Relaxed structures from a DFT study of SiH(NMe2)3 adsorbed on θ-TaN(0001), with a full layer of NH in the places of the next N

They can include metastable forms and reference structures, such as a clean host or a free molecule. Learned potentials proposed many of the starting structures, and made any amorphous part.

A slab (C6H31N51SiTa48), relaxed in r2SCAN+rVV10 with the first 36 atoms held:
137
Lattice="10.1499 0 0 -5.0749 8.79 0 0 0 32" pbc="T T F"
Ta 0 0 5
Ta 5.075 0 5
Ta 2.537 1.465 5
Ta 7.612 1.465 5
Ta 0 2.93 5
Ta 5.075 2.93 5
Ta -2.537 4.395 5
Ta 2.537 4.395 5
Ta 0 5.86 5
Ta 5.075 5.86 5
Ta -2.537 7.325 5
Ta 2.537 7.325 5
N 3.383 0 6.44
N 8.458 0 6.44
N 0.846 1.465 6.44
N 5.921 1.465 6.44
N -1.692 2.93 6.44
N 3.383 2.93 6.44
N 0.846 4.395 6.44
N 5.921 4.395 6.44
N -1.692 5.86 6.44
N 3.383 5.86 6.44
N -4.229 7.325 6.44
N 0.846 7.325 6.44
Ta 0 0 7.88
Ta 5.075 0 7.88
Ta 2.537 1.465 7.88
Ta 7.612 1.465 7.88
Ta 0 2.93 7.88
Ta 5.075 2.93 7.88
Ta -2.537 4.395 7.88
Ta 2.537 4.395 7.88
Ta 0 5.86 7.88
Ta 5.075 5.86 7.88
Ta -2.537 7.325 7.88
Ta 2.537 7.325 7.88
N 3.384 -0.001 9.313
N 8.458 -0.001 9.313
N 0.845 1.465 9.312
N 5.92 1.464 9.313
N -1.692 2.929 9.313
N 3.383 2.93 9.313
N 0.845 4.395 9.313
N 5.92 4.394 9.313
N -1.692 5.859 9.313
N 3.383 5.86 9.313
N -4.229 7.324 9.312
N 0.845 7.325 9.313
Ta 2.537 1.464 10.769
Ta 7.611 1.463 10.77
Ta -0.001 2.928 10.77
Ta 5.074 2.929 10.77
Ta 2.536 4.394 10.77
Ta 7.612 4.393 10.769
Ta -0.001 5.859 10.771
Ta 5.074 5.858 10.77
Ta -2.538 7.323 10.77
Ta 2.536 7.324 10.771
Ta -0.001 8.789 10.772
Ta 5.074 8.788 10.769
N 0.845 1.464 12.173
N 5.918 1.465 12.177
N 3.381 2.93 12.175
N 8.457 2.927 12.175
N 0.845 4.393 12.176
N 5.921 4.394 12.175
N -1.692 5.858 12.175
N 3.382 5.861 12.176
N 0.844 7.325 12.178
N 5.921 7.323 12.173
N -1.691 8.789 12.176
N 3.384 8.788 12.174
Ta 5.074 0 13.648
Ta 2.537 1.462 13.634
Ta 7.608 1.459 13.636
Ta -0.001 2.928 13.64
Ta 5.07 2.93 13.638
Ta -2.536 4.391 13.636
Ta 2.536 4.396 13.638
Ta -0.001 5.857 13.639
Ta 5.073 5.859 13.638
Ta -2.537 7.321 13.636
Ta 2.534 7.325 13.64
Ta -5.073 8.787 13.633
N 3.377 0 14.872
N 8.468 0 14.865
N 0.846 1.464 14.871
N 5.922 1.474 14.877
N 3.377 2.93 14.869
N 8.456 2.925 14.867
N 0.846 4.395 14.874
N 5.927 4.397 14.864
N -1.692 5.861 14.871
N 3.383 5.862 14.873
N -4.227 7.326 14.871
N 0.845 7.323 14.878
H 3.343 0.003 15.883
H 8.517 0.012 15.874
H 0.85 1.466 15.884
H 5.942 1.547 15.887
H 3.344 2.918 15.879
H 8.435 2.912 15.877
H 0.853 4.402 15.887
H 5.94 4.414 15.873
H -1.685 5.879 15.883
H 3.377 5.874 15.885
H -4.223 7.336 15.883
H 0.841 7.307 15.89
H 7.048 0.173 17.233
H 4.783 3.464 17.303
H 4.676 0.456 17.459
H 7.487 4.415 17.543
H -1.028 3.742 17.637
H 4.793 5.211 17.605
C 4.489 4.234 18.017
H 8.165 1.217 18.13
H 3.39 4.242 18.082
C 7.224 0.667 18.196
C -1.808 4.269 18.209
C 4.846 0.883 18.456
N 6.126 1.572 18.49
H -1.404 5.259 18.465
H 4.032 1.575 18.677
H 2.262 8.667 18.957
H 4.8 0.057 19.183
N 5.089 3.979 19.305
N 7.953 3.536 19.392
Si 6.377 2.886 19.583
H -0.336 2.601 19.781
H 5.146 5.989 19.979
C -1.089 3.238 20.27
C 4.781 4.998 20.286
H 3.697 5.077 20.438
H -0.581 4.158 20.589
H 6.327 2.501 21.023
H -1.44 2.72 21.163
H 5.238 4.754 21.247

A slab (C6H31N51SiTa48), relaxed in r2SCAN+rVV10 with the first 36 atoms held:
137
Lattice="10.1499 0 0 -5.0749 8.79 0 0 0 32" pbc="T T F"
Ta 0 0 5
Ta 5.075 0 5
Ta 2.537 1.465 5
Ta 7.612 1.465 5
Ta 0 2.93 5
Ta 5.075 2.93 5
Ta -2.537 4.395 5
Ta 2.537 4.395 5
Ta 0 5.86 5
Ta 5.075 5.86 5
Ta -2.537 7.325 5
Ta 2.537 7.325 5
N 3.383 0 6.44
N 8.458 0 6.44
N 0.846 1.465 6.44
N 5.921 1.465 6.44
N -1.692 2.93 6.44
N 3.383 2.93 6.44
N 0.846 4.395 6.44
N 5.921 4.395 6.44
N -1.692 5.86 6.44
N 3.383 5.86 6.44
N -4.229 7.325 6.44
N 0.846 7.325 6.44
Ta 0 0 7.88
Ta 5.075 0 7.88
Ta 2.537 1.465 7.88
Ta 7.612 1.465 7.88
Ta 0 2.93 7.88
Ta 5.075 2.93 7.88
Ta -2.537 4.395 7.88
Ta 2.537 4.395 7.88
Ta 0 5.86 7.88
Ta 5.075 5.86 7.88
Ta -2.537 7.325 7.88
Ta 2.537 7.325 7.88
N 3.383 -0.001 9.313
N 8.458 0 9.313
N 0.845 1.464 9.313
N 5.92 1.464 9.313
N -1.692 2.93 9.313
N 3.382 2.929 9.313
N 0.845 4.394 9.313
N 5.921 4.394 9.312
N -1.692 5.86 9.313
N 3.382 5.859 9.312
N -4.229 7.325 9.313
N 0.845 7.324 9.312
Ta 2.536 1.463 10.77
Ta 7.612 1.464 10.77
Ta -0.001 2.928 10.771
Ta 5.074 2.928 10.769
Ta 2.536 4.393 10.77
Ta 7.612 4.394 10.771
Ta -0.001 5.858 10.77
Ta 5.074 5.859 10.768
Ta -2.539 7.324 10.771
Ta 2.537 7.324 10.769
Ta -0.001 8.788 10.769
Ta 5.074 8.789 10.772
N 8.458 -0.001 12.176
N 0.844 1.463 12.177
N 5.92 1.464 12.174
N -1.693 2.931 12.176
N 3.382 2.928 12.175
N 0.846 4.394 12.176
N 5.92 4.393 12.174
N -1.692 5.86 12.176
N 3.381 5.858 12.173
N 0.845 7.324 12.174
N 5.919 7.324 12.176
N -1.692 8.788 12.175
Ta 2.534 1.46 13.636
Ta 7.611 1.466 13.636
Ta -0.001 2.928 13.639
Ta 5.074 2.926 13.635
Ta 2.536 4.391 13.642
Ta 7.611 4.395 13.642
Ta 0 5.857 13.637
Ta 5.072 5.858 13.627
Ta -2.541 7.325 13.64
Ta 2.536 7.322 13.634
Ta 0 8.787 13.636
Ta 5.073 8.787 13.648
N 3.389 0.002 14.87
N 8.45 0.002 14.869
N 0.847 1.469 14.877
N 5.92 1.465 14.871
N -1.69 2.931 14.873
N 3.383 2.926 14.869
N 0.845 4.396 14.875
N 5.914 4.397 14.863
N -1.688 5.864 14.874
N 3.387 5.864 14.867
N 0.846 7.327 14.871
N 5.921 7.316 14.873
H 3.417 0.014 15.881
H 8.408 0.009 15.878
H 0.863 1.494 15.889
H 5.92 1.466 15.884
H -1.677 2.93 15.884
H 3.382 2.91 15.88
H 0.84 4.403 15.887
H 5.889 4.416 15.872
H -1.652 5.887 15.884
H 3.427 5.897 15.877
H 5.918 7.23 15.882
H 0.851 7.333 15.883
H 4.878 8.56 17.187
H 7.145 5.154 17.345
H 2.87 4.575 17.381
H -2.914 8.203 17.529
H 7.048 3.407 17.611
H 4.446 3.832 17.692
H 3.696 7.473 17.932
C 7.339 4.365 18.072
C 4.635 8.005 18.101
C 3.516 4.155 18.167
H -1.726 4.321 18.253
N 5.702 7.063 18.402
C -3.161 7.736 18.492
H 3.009 3.263 18.563
H -2.372 7.024 18.739
H 4.478 8.742 18.906
N 3.792 5.106 19.22
H 1.937 6.133 19.198
N 6.614 4.616 19.295
H -3.155 8.529 19.256
Si 5.355 5.758 19.485
H 6.418 2.601 19.92
C 2.603 5.589 19.885
C 6.786 3.572 20.283
H 2.026 4.757 20.311
H 7.845 3.45 20.541
H 2.871 6.265 20.699
H 5.33 6.198 20.911
H 6.243 3.817 21.197

A slab (C6H31N51SiTa48), relaxed in r2SCAN+rVV10 with the first 36 atoms held:
137
Lattice="10.1499 0 0 -5.0749 8.79 0 0 0 32" pbc="T T F"
Ta 0 0 5
Ta 5.075 0 5
Ta 2.537 1.465 5
Ta 7.612 1.465 5
Ta 0 2.93 5
Ta 5.075 2.93 5
Ta -2.537 4.395 5
Ta 2.537 4.395 5
Ta 0 5.86 5
Ta 5.075 5.86 5
Ta -2.537 7.325 5
Ta 2.537 7.325 5
N 3.383 0 6.44
N 8.458 0 6.44
N 0.846 1.465 6.44
N 5.921 1.465 6.44
N -1.692 2.93 6.44
N 3.383 2.93 6.44
N 0.846 4.395 6.44
N 5.921 4.395 6.44
N -1.692 5.86 6.44
N 3.383 5.86 6.44
N -4.229 7.325 6.44
N 0.846 7.325 6.44
Ta 0 0 7.88
Ta 5.075 0 7.88
Ta 2.537 1.465 7.88
Ta 7.612 1.465 7.88
Ta 0 2.93 7.88
Ta 5.075 2.93 7.88
Ta -2.537 4.395 7.88
Ta 2.537 4.395 7.88
Ta 0 5.86 7.88
Ta 5.075 5.86 7.88
Ta -2.537 7.325 7.88
Ta 2.537 7.325 7.88
N 3.383 0 9.313
N 8.458 0 9.313
N 0.846 1.464 9.313
N 5.92 1.464 9.313
N -1.692 2.929 9.312
N 3.383 2.929 9.313
N 0.845 4.395 9.313
N 5.92 4.395 9.312
N -1.692 5.86 9.313
N 3.383 5.86 9.312
N -4.229 7.324 9.313
N 0.846 7.325 9.313
Ta 2.537 1.463 10.771
Ta 7.611 1.463 10.769
Ta -0.001 2.929 10.77
Ta 5.073 2.928 10.77
Ta 2.536 4.394 10.769
Ta 7.611 4.394 10.769
Ta -0.001 5.859 10.77
Ta 5.074 5.859 10.77
Ta -2.538 7.324 10.771
Ta 2.537 7.324 10.77
Ta -0.001 8.789 10.772
Ta 5.075 8.788 10.77
N 3.385 -0.001 12.178
N 8.459 0 12.174
N 0.845 1.464 12.176
N 5.919 1.464 12.176
N -1.692 2.929 12.174
N 3.382 2.929 12.175
N 0.844 4.395 12.175
N 5.919 4.394 12.173
N -1.693 5.858 12.174
N 3.383 5.859 12.175
N -4.228 7.324 12.176
N 0.847 7.325 12.177
Ta 2.535 1.463 13.639
Ta 7.611 1.463 13.634
Ta -0.001 2.928 13.64
Ta 5.072 2.928 13.636
Ta 2.534 4.392 13.636
Ta 7.609 4.391 13.633
Ta -0.003 5.862 13.636
Ta 5.075 5.859 13.638
Ta -2.535 7.324 13.639
Ta 2.54 7.326 13.637
Ta -5.073 8.787 13.638
Ta 0.001 8.787 13.648
N 3.382 0.003 14.878
N 8.461 0.007 14.868
N 0.846 1.466 14.874
N 5.924 1.472 14.873
N -1.693 2.932 14.871
N 3.385 2.93 14.871
N 0.843 4.401 14.868
N 5.92 4.395 14.871
N -1.697 5.853 14.865
N 3.381 5.856 14.864
N -4.226 7.326 14.872
N 0.854 7.321 14.876
H 3.372 0.023 15.89
H 8.467 0.055 15.878
H 0.849 1.467 15.887
H 5.943 1.509 15.883
H -1.693 2.939 15.884
H 3.398 2.926 15.882
H 0.846 4.437 15.879
H 5.927 4.397 15.883
H -1.713 5.816 15.874
H 3.385 5.85 15.874
H -4.212 7.339 15.884
H 0.912 7.278 15.886
H -0.799 6.951 17.238
H 3.184 7.335 17.299
H 5.666 0.097 17.466
H 1.381 3.413 17.607
H 2.768 4.51 17.558
H 4.7 6.467 17.598
C 4.001 7.213 18.011
H -0.412 5.458 18.112
H 4.548 8.166 18.073
C 2.205 3.832 18.206
C -0.444 6.547 18.194
H 2.865 2.995 18.475
N 0.879 7.073 18.485
C 0.89 8.527 18.459
H 6.964 0.116 18.675
H -1.187 6.816 18.963
H 5.268 0.171 19.192
N 3.488 6.818 19.301
N 1.725 4.523 19.381
Si 1.908 6.217 19.577
H -0.003 3.346 19.727
H 5.217 5.792 19.975
C 0.908 3.694 20.238
C 4.529 6.594 20.282
H 5.126 7.503 20.43
H 1.461 2.803 20.565
H 1.591 6.444 21.016
H 0.606 4.249 21.127
H 4.095 6.316 21.243

A slab (C6H31N51SiTa48), relaxed in rev-vdW-DF2 with the first 36 atoms held:
137
Lattice="10.1844 0 0 -5.0922 8.8199 0 0 0 32.1088" pbc="T T F"
Ta 0 0 5.017
Ta 5.092 0 5.017
Ta 2.546 1.47 5.017
Ta 7.638 1.47 5.017
Ta 0 2.94 5.017
Ta 5.092 2.94 5.017
Ta -2.546 4.41 5.017
Ta 2.546 4.41 5.017
Ta 0 5.88 5.017
Ta 5.092 5.88 5.017
Ta -2.546 7.35 5.017
Ta 2.546 7.35 5.017
N 3.394 0 6.462
N 8.487 0 6.462
N 0.849 1.47 6.462
N 5.941 1.47 6.462
N -1.698 2.94 6.462
N 3.395 2.94 6.462
N 0.849 4.41 6.462
N 5.941 4.41 6.462
N -1.698 5.88 6.462
N 3.394 5.88 6.462
N -4.243 7.35 6.462
N 0.849 7.35 6.462
Ta 0 0 7.907
Ta 5.092 0 7.907
Ta 2.546 1.47 7.907
Ta 7.638 1.47 7.907
Ta 0 2.94 7.907
Ta 5.092 2.94 7.907
Ta -2.546 4.41 7.907
Ta 2.546 4.41 7.907
Ta 0 5.88 7.907
Ta 5.092 5.88 7.907
Ta -2.546 7.35 7.907
Ta 2.546 7.35 7.907
N 3.395 0 9.345
N 8.487 0 9.344
N 0.848 1.47 9.344
N 5.94 1.47 9.345
N -1.698 2.94 9.345
N 3.394 2.94 9.345
N 0.848 4.41 9.345
N 5.941 4.41 9.345
N -1.697 5.88 9.345
N 3.394 5.88 9.345
N -4.243 7.349 9.344
N 0.848 7.35 9.345
Ta 2.546 1.469 10.806
Ta 7.637 1.469 10.806
Ta -0.001 2.939 10.806
Ta 5.091 2.939 10.806
Ta 2.545 4.41 10.806
Ta 7.638 4.409 10.806
Ta -0.001 5.879 10.807
Ta 5.091 5.879 10.806
Ta -2.546 7.349 10.806
Ta 2.545 7.349 10.807
Ta -0.001 8.819 10.808
Ta 5.092 8.819 10.805
N 3.396 -0.001 12.216
N 8.488 0 12.215
N 0.849 1.47 12.214
N 5.939 1.471 12.218
N 3.394 2.94 12.215
N 8.487 2.938 12.216
N 0.849 4.409 12.216
N 5.941 4.41 12.216
N -1.697 5.879 12.215
N 3.394 5.881 12.216
N -4.243 7.349 12.214
N 0.848 7.351 12.218
Ta 5.092 0 13.69
Ta 2.545 1.468 13.678
Ta 7.635 1.467 13.681
Ta 0 2.939 13.684
Ta 5.089 2.94 13.683
Ta -2.545 4.408 13.68
Ta 2.545 4.411 13.682
Ta -0.001 5.878 13.683
Ta 5.091 5.88 13.682
Ta -2.546 7.348 13.681
Ta 2.544 7.351 13.683
Ta -5.09 8.818 13.678
N 3.391 0.001 14.924
N 8.495 0.001 14.916
N 0.849 1.47 14.922
N 5.942 1.477 14.928
N 3.389 2.94 14.919
N 8.486 2.937 14.919
N 0.85 4.411 14.925
N 5.946 4.412 14.917
N -1.697 5.882 14.922
N 3.394 5.883 14.924
N 0.849 7.348 14.927
N -4.242 7.352 14.923
H 3.369 0.008 15.945
H 8.533 0.011 15.935
H 0.855 1.471 15.944
H 5.958 1.53 15.948
H 3.358 2.929 15.938
H 8.472 2.929 15.939
H 0.857 4.417 15.947
H 5.957 4.424 15.936
H -1.691 5.9 15.943
H 3.389 5.896 15.945
H 0.846 7.333 15.949
H -4.239 7.362 15.945
H 7.094 0.105 17.375
H 4.789 3.377 17.425
H 4.689 0.32 17.668
H -1.126 3.846 17.721
H 4.72 5.138 17.722
H 7.421 4.554 17.756
C 4.46 4.142 18.141
H 8.2 1.204 18.243
H 3.353 4.102 18.211
C 7.272 0.622 18.335
C -1.877 4.342 18.372
N 6.149 1.498 18.641
C 4.886 0.771 18.659
H -1.44 5.312 18.686
H 4.054 1.447 18.901
H 2.335 8.658 19.108
N 5.078 3.921 19.432
H -0.206 8.767 19.404
N 7.957 3.529 19.519
Si 6.387 2.841 19.722
H -0.343 2.576 19.812
H 5.066 5.943 20.101
C -1.094 3.187 20.355
C 4.735 4.933 20.415
H 3.641 4.976 20.571
H -0.577 4.098 20.714
H 6.346 2.46 21.172
H -1.423 2.615 21.234
H 5.206 4.707 21.382

A slab (C6H31N51SiTa48), relaxed in vdW-DF2 with the first 36 atoms held:
137
Lattice="10.427 0 0 -5.2135 9.03 0 0 0 32.8736" pbc="T T F"
Ta 0 0 5.136
Ta 5.214 0 5.136
Ta 2.606 1.505 5.136
Ta 7.82 1.505 5.136
Ta 0 3.01 5.136
Ta 5.214 3.01 5.136
Ta -2.606 4.515 5.136
Ta 2.606 4.515 5.136
Ta 0 6.02 5.136
Ta 5.213 6.02 5.136
Ta -2.606 7.525 5.136
Ta 2.606 7.525 5.136
N 3.475 0 6.616
N 8.689 0 6.616
N 0.869 1.505 6.616
N 6.083 1.505 6.616
N -1.738 3.01 6.616
N 3.475 3.01 6.616
N 0.869 4.515 6.616
N 6.083 4.515 6.616
N -1.738 6.02 6.616
N 3.475 6.02 6.616
N -4.345 7.525 6.616
N 0.869 7.525 6.616
Ta 0 0 8.095
Ta 5.214 0 8.095
Ta 2.606 1.505 8.095
Ta 7.82 1.505 8.095
Ta 0 3.01 8.095
Ta 5.214 3.01 8.095
Ta -2.606 4.515 8.095
Ta 2.606 4.515 8.095
Ta 0 6.02 8.095
Ta 5.213 6.02 8.095
Ta -2.606 7.525 8.095
Ta 2.606 7.525 8.095
N 3.476 -0.001 9.566
N 8.689 -0.001 9.566
N 0.869 1.504 9.566
N 6.082 1.504 9.566
N -1.738 3.009 9.566
N 3.475 3.01 9.566
N 0.869 4.514 9.566
N 6.082 4.514 9.566
N -1.738 6.019 9.566
N 3.475 6.019 9.566
N -4.345 7.524 9.566
N 0.868 7.524 9.566
Ta 2.607 1.504 11.064
Ta 7.819 1.503 11.065
Ta 0 3.009 11.065
Ta 5.213 3.009 11.065
Ta 2.606 4.514 11.065
Ta 7.82 4.513 11.064
Ta -0.001 6.019 11.066
Ta 5.213 6.019 11.065
Ta -2.607 7.523 11.065
Ta 2.606 7.524 11.065
Ta -0.001 9.029 11.066
Ta 5.213 9.029 11.064
N 0.869 1.504 12.505
N 6.081 1.505 12.508
N 3.474 3.009 12.506
N 8.689 3.007 12.506
N 0.869 4.513 12.507
N 6.083 4.514 12.507
N -1.738 6.019 12.507
N 3.475 6.02 12.507
N -4.344 7.523 12.506
N 0.868 7.524 12.508
N -1.737 9.029 12.507
N 3.476 9.029 12.506
Ta 5.213 -0.001 14.017
Ta 2.606 1.502 14.008
Ta 7.817 1.501 14.008
Ta 0 3.008 14.012
Ta 5.211 3.009 14.01
Ta -2.605 4.512 14.009
Ta 2.606 4.515 14.011
Ta 0 6.017 14.011
Ta 5.212 6.018 14.011
Ta -2.607 7.522 14.01
Ta 2.604 7.525 14.011
Ta -5.212 9.027 14.007
N 3.473 0 15.263
N 8.697 0 15.255
N 0.869 1.504 15.261
N 6.083 1.511 15.263
N 3.47 3.008 15.257
N 8.688 3.005 15.256
N 0.869 4.514 15.264
N 6.088 4.516 15.256
N -1.737 6.021 15.261
N 3.476 6.022 15.263
N -4.343 7.525 15.262
N 0.869 7.523 15.265
H 3.461 0.005 16.28
H 8.722 0.006 16.27
H 0.873 1.505 16.278
H 6.092 1.556 16.28
H 3.446 2.998 16.273
H 8.678 2.996 16.272
H 0.875 4.517 16.281
H 6.101 4.521 16.27
H -1.733 6.035 16.278
H 3.473 6.031 16.28
H -4.342 7.533 16.279
H 0.866 7.509 16.282
H 7.19 0.078 17.783
H 4.854 3.467 17.832
H -1.282 3.985 18.049
H 4.788 0.3 18.126
H 4.821 5.215 18.14
H 7.547 4.741 18.194
H 8.313 1.213 18.545
C 4.56 4.227 18.555
C 7.402 0.633 18.703
H 3.464 4.201 18.662
C -1.982 4.465 18.752
N 6.272 1.528 19.019
C 4.999 0.78 19.091
H -1.504 5.391 19.105
H 4.174 1.453 19.326
H 2.38 8.924 19.499
N 5.22 3.986 19.842
N 8.108 3.587 19.878
H -0.188 9.018 19.857
H -0.442 2.571 20.035
Si 6.533 2.886 20.099
H 5.259 6.014 20.521
C -1.142 3.163 20.647
C 4.913 5.019 20.842
H -0.592 4.033 21.028
H 3.831 5.082 21.013
H 6.514 2.488 21.533
H -1.445 2.553 21.5
H 5.393 4.784 21.793
